Relaxed crystal structures

BaSb2Xe5F22 (Fmmm), relaxed in r2SCAN:
{"group": "Fmmm", "cell": {"a": 12.271, "b": 13.78, "c": 13.705}, "sites": [["Ba", "4a", 0, 0, 0], ["Sb", "8d", 0.25, 0, 0.25], ["Xe", "4b", 0, 0, 0.5], ["Xe", "8c", 0, 0.25, 0.25], ["Xe", "8e", 0.25, 0.25, 0], ["F", "8h", 0, 0.3544, 0], ["F", "16m", 0, 0.1787, 0.1215], ["F", "16n", 0.1227, 0, 0.1704], ["F", "16o", 0.1838, 0.1162, 0], ["F", "32p", 0.1856, 0.0971, 0.3284]]}

SbF3 (Cmc21), relaxed in r2SCAN:
{"group": "Cmc2_1", "cell": {"a": 5.864, "b": 7.378, "c": 6.27}, "sites": [["Sb", "4a", 0, 0.2048, 0.25], ["F", "4a", 0, 0.4612, 0.2308], ["F", "8b", 0.2359, 0.2437, 0.4822]]}

SbF3 (Aea2), relaxed in r2SCAN:
{"group": "Aea2", "cell": {"a": 14.388, "b": 7.402, "c": 4.909}, "sites": [["Sb", "8b", 0.1257, 0.2218, 0], ["F", "8b", 0.1187, 0.471, 0.8706], ["F", "8b", 0.0315, 0.2952, 0.2652], ["F", "8b", 0.2129, 0.3011, 0.282]]}

Sb2AsF9 (Ama2), relaxed in r2SCAN:
{"group": "Ama2", "cell": {"a": 21.988, "b": 7.327, "c": 4.943}, "sites": [["Sb", "8c", 0.0826, 0.2238, 0], ["As", "4b", 0.25, 0.2846, 0.5164], ["F", "8c", 0.0768, 0.4735, 0.8566], ["F", "8c", 0.0212, 0.2998, 0.2596], ["F", "8c", 0.1412, 0.3115, 0.2623], ["F", "8c", 0.1934, 0.3345, 0.7545], ["F", "4b", 0.25, 0.5075, 0.3937]]}

BiSbAsF9 (C2), relaxed in r2SCAN:
{"group": "C2", "cell": {"a": 7.274, "b": 4.81, "c": 21.871, "beta": 90.45}, "sites": [["Sb", "4c", 0.2235, 0, 0.0839], ["As", "4c", 0.2895, 0.5205, 0.2549], ["Bi", "4c", 0.2039, -0.0082, 0.4187], ["F", "4c", 0.4775, 0.8545, 0.0783], ["F", "4c", 0.3024, 0.2682, 0.023], ["F", "4c", 0.3126, 0.2675, 0.1433], ["F", "4c", 0.3364, 0.761, 0.1969], ["F", "4c", 0.5161, 0.4031, 0.2549], ["F", "4c", 0.3391, 0.7777, 0.3098], ["F", "4c", 0.3277, 0.2894, 0.3617], ["F", "4c", 0.4867, 0.8322, 0.4278], ["F", "4c", 0.3173, 0.2773, 0.4821]]}

Sb4AsF15 (Ama2), relaxed in r2SCAN:
{"group": "Ama2", "cell": {"a": 36.342, "b": 7.354, "c": 4.965}, "sites": [["Sb", "8c", 0.0495, 0.224, 0], ["Sb", "8c", 0.1486, 0.2542, 0.5026], ["As", "4b", 0.25, 0.2968, 0.0173], ["F", "8c", 0.0457, 0.4739, 0.8708], ["F", "8c", 0.0123, 0.2969, 0.263], ["F", "8c", 0.0845, 0.3051, 0.2747], ["F", "8c", 0.1125, 0.3244, 0.7707], ["F", "8c", 0.1475, 0.5062, 0.3764], ["F", "8c", 0.1852, 0.3309, 0.761], ["F", "8c", 0.2157, 0.3438, 0.2555], ["F", "4b", 0.25, 0.52, 0.9011]]}

Li3YF6 (R3), no spin, relaxed in r2SCAN:
{"group": "R3", "cell": {"a": 5.195, "c": 13.802}, "sites": [["Y", "3a", 0, 0, 0], ["Li", "3a", 0, 0, 0.4917], ["Li", "3a", 0, 0, 0.2816], ["Li", "3a", 0, 0, 0.7875], ["F", "9b", 0.018, 0.395, 0.0556], ["F", "9b", 0.2985, 0.3154, 0.8878]]}

SbF3 (Aea2), relaxed in PBE0:
{"group": "Aea2", "cell": {"a": 14.452, "b": 7.691, "c": 5.138}, "sites": [["Sb", "8b", 0.1252, 0.2271, 0], ["F", "8b", 0.1196, 0.4633, 0.8743], ["F", "8b", 0.0308, 0.2911, 0.2523], ["F", "8b", 0.2141, 0.2955, 0.265]]}
